Relaxed structures from a DFT study of the aqueous equilibrium [In(C4H4O6)(H2O)4]⁺ ⇌ [In(C4H4O6)(OH)(H2O)2] + H2O + H⁺; ligand, in any protonation state: L-tartrate

They can include metastable forms and fragments. Learned potentials proposed many of the starting structures.

A dissolved species with 12 outer waters (4 C, 33 H, 1 In and 21 O atoms, singlet), relaxed in B3LYP-D4 in a continuum of water:
59
pbc="F F F"
In 0.404 -0.644 -0.339
O 2.102 -1.83 0.437
C 2.525 -1.538 1.622
O 3.496 -2.069 2.166
C 1.76 -0.416 2.343
O 0.42 -0.424 1.873
C 2.411 0.973 2.112
O 3.579 1.083 2.89
C 2.708 1.32 0.642
O 1.799 1.075 -0.236
O 3.788 1.865 0.386
H 1.78 -0.613 3.425
H 1.659 1.715 2.438
O -1.366 0.674 -0.512
O 0.599 -0.907 -2.405
O -0.927 -2.35 0.049
H -0.186 0.276 2.333
H 4.236 1.536 2.327
H -1.729 0.526 -1.422
H -1.166 1.651 -0.474
H 1.315 -0.346 -2.74
H -1.06 -2.992 -0.704
H -1.848 -2.079 0.313
O -1.383 -4.001 -2.007
H -1.484 -4.937 -1.778
H -0.499 -3.917 -2.469
O 1.013 -3.479 -3.052
H 1.644 -3.78 -2.358
H 0.904 -2.506 -2.863
O -0.821 3.292 -0.56
H -0.058 3.301 -1.199
H -1.521 3.827 -0.963
O -3.498 -2.125 -2.243
H -2.992 -1.369 -2.619
H -2.843 -2.855 -2.235
O 1.355 2.984 -2.121
H 1.635 2.237 -1.537
H 1.133 2.571 -2.97
O -3.637 0.658 1.95
H -3.968 1.387 1.404
H -3.606 -0.12 1.345
O -1.151 1.236 2.975
H -2.048 1.059 2.595
H -0.898 2.143 2.675
O -1.85 -0.07 -3.073
H -1.904 0.538 -3.825
H -0.9 -0.376 -3.013
O -0.319 3.701 2.075
H -0.495 3.629 1.103
H -0.887 4.423 2.386
O -3.5 -1.657 0.426
H -3.628 -1.78 -0.556
H -4.043 -2.342 0.845
O 2.765 -4.092 -0.962
H 2.58 -3.301 -0.4
H 2.482 -4.849 -0.426
O 2.347 4.464 2.417
H 1.405 4.208 2.29
H 2.37 5.412 2.221

A dissolved species with 12 outer waters (4 C, 39 H, 1 In and 24 O atoms, singlet), relaxed in B3LYP-D4 in a continuum of water:
68
pbc="F F F"
In -0.955 0.849 0.972
O 0.779 1.945 0.328
C 1.974 1.62 0.027
O 2.59 0.627 0.466
C 2.642 2.517 -1.025
O 2.091 3.817 -1.053
C 2.502 1.846 -2.432
O 3.28 0.677 -2.542
C 1.013 1.56 -2.689
O 0.233 2.547 -2.691
O 0.669 0.349 -2.784
H 3.713 2.599 -0.796
H 2.861 2.586 -3.163
O -2.905 0.188 1.359
O -1.562 3.116 1.464
O -1.84 2.031 -0.957
O -0.865 -0.628 -0.779
O 0.623 -0.561 1.796
H -3.376 0.078 0.517
H -0.287 -0.319 -1.521
H -1.153 2.197 -1.649
H -1.898 3.344 0.578
H 1.467 -0.239 1.379
H 1.252 3.762 -1.556
H -2.512 1.444 -1.368
H 2.675 -0.085 -2.457
H -0.677 -1.6 -0.624
H 0.647 -1.542 1.711
H -2.369 3.051 2.035
O -0.859 1.115 3.286
H -0.855 0.217 3.72
H -1.646 1.562 3.641
O -2.946 -2.115 2.606
H -3.782 -2.167 3.095
H -2.968 -1.225 2.128
O 1.643 -3.283 -2.282
H 0.78 -3.321 -1.823
H 1.487 -2.756 -3.101
O 5.674 0.401 -1.129
H 5.427 0.341 -0.195
H 4.816 0.503 -1.597
O -0.544 -3.234 -0.483
H -1.439 -3.535 -0.182
H 0.057 -3.375 0.285
O -2.99 -3.904 0.524
H -3.724 -3.646 -0.054
H -3.026 -3.271 1.284
O 3.117 -2.135 -0.272
H 2.935 -1.18 -0.197
H 2.623 -2.447 -1.07
O 1.311 -1.669 -4.512
H 0.523 -1.868 -5.04
H 1.071 -0.876 -3.979
O 1.329 -3.179 1.477
H 1.674 -3.756 2.174
H 2.103 -2.881 0.927
O -3.437 -0.135 -1.639
H -3.706 -0.417 -2.525
H -2.551 -0.533 -1.483
O -1.017 -1.338 4.402
H -1.687 -1.721 3.782
H -0.204 -1.838 4.235
O -3.669 2.234 2.928
H -3.57 1.436 2.338
H -4.575 2.553 2.805
O 0.769 4.888 1.33
H 1.245 4.478 0.581
H 0 4.304 1.471
